Monoclinic Pb2Si3O8 from first principles

Pb2Si3O8 was built from Sr2Ti3O8 (C2/m; itself a constructed crystal) by replacing Ti by Si, then replacing Sr by Pb.

How was it computed?
HSE06: hybrid DFT (VASP), gave the structure
r2SCAN: meta-GGA DFT (VASP), relaxed for itself
MACE-MPA-0: machine-learned potential, relaxed for itself

Computing times, on virtual CPUs of a shared Intel Xeon server
Method | k-points | One run
HSE06 (VASP) | 3×3×3 | 11 min on 16 CPUs
r2SCAN (VASP) | 5×5×6 | 5 min on 2 CPUs
MS2 (VASP) | 5×5×6 | 9.3 min on 2 CPUs
mTASK (VASP) | 5×5×6 | 6.3 min on 2 CPUs
r2SCANh (VASP) | 3×3×3 | 5.6 min on 16 CPUs
HSE06+BSE (VASP) | 4×4×5 | 19 min on 16 CPUs
MACE-MPA-0 | n/a | under 1 s on 1 CPU
One run is the wall time to compute the 13-atom cell from scratch, at fixed geometry with those k-points, plus any analysis of its bands, orbitals and charges, which differs between methods. Semilocal runs correct the energies, forces and stresses of HSE06 (VASP) for a coarse k-mesh, and a single run's time leaves them out. The time of a method with +BSE in its name includes its semilocal bands and screening, but not the run whose gap it borrows.

Spin-orbit coupling is left out of the properties listed below, though the crystal holds Pb. The HSE06 k-mesh is coarse, which can put its gap about 0.05 eV off.

Where are the atoms?
The crystal is monoclinic (C2/m). Its primitive cell in fractional coordinates:
a, b, c = 7.839, 7.839, 4.677 Å; α, β, γ = 107.75°, 107.75°, 40.77°
O 0.0668 0.0668 0.3944
O 0.9332 0.9332 0.6056
O 0.426 0.426 0.5416
O 0.574 0.574 0.4584
O 0.8401 0.2928 0.8847
O 0.1599 0.7072 0.1153
O 0.7072 0.1599 0.1153
O 0.2928 0.8401 0.8847
Si 0 0 0
Si 0.746 0.254 0.5
Si 0.254 0.746 0.5
Pb 0.3343 0.3343 0.8444
Pb 0.6657 0.6657 0.1556

Si has 6 O at 1.75 to 1.86 Å; Pb has 3 O at 2.18 to 2.25 Å.

What is known of its stability?
At 0 K, MACE-MPA-0 finds no imaginary vibration in a supercell of 26 atoms.

What does the calculation predict?
Property | HSE06 | r2SCAN | MACE-MPA-0
Band gap (eV) | 4.52 | 3.36 | n/a
Formation energy (eV/atom) | −2.282 | −2.396 | −2.336
Volume per atom (Å³) | 13.65 | 12.76 | 13.39
Bulk modulus (GPa) | n/a | n/a | 66
Harmonic-mean electron mass (m_e) | n/a | 0.996 | n/a
Harmonic-mean hole mass (m_e) | n/a | 1.82 | n/a

In HSE06 the gap is indirect; the valence edge is mainly O p. Excitons were added by the Bethe-Salpeter equation (HSE06+BSE, in VASP), on PBEsol bands moved rigidly to the gap of HSE06. In tests, such excitons' binding energies lay up to 35% above those of published calculations. The ions are held still. In a polar crystal their screening weakens the real binding, at times severalfold if it is well under 1 eV. The equation's k-mesh and limited bands can put its refractive index 5% off, or 10% near the absorption edge. HSE06's gap is often 1 to 3 eV too narrow in a wide-gap crystal, and about 1 eV in a thin film, which puts the excitons too low by as much, and an index up to 15% too high. In HSE06+BSE, the lowest direct exciton's binding energy is 0.67 eV, the lowest bright exciton's energy is 4.14 eV and the mean refractive index at 589 nm is 2.05. The binding energy counts from the smallest direct gap, and that exciton is bright.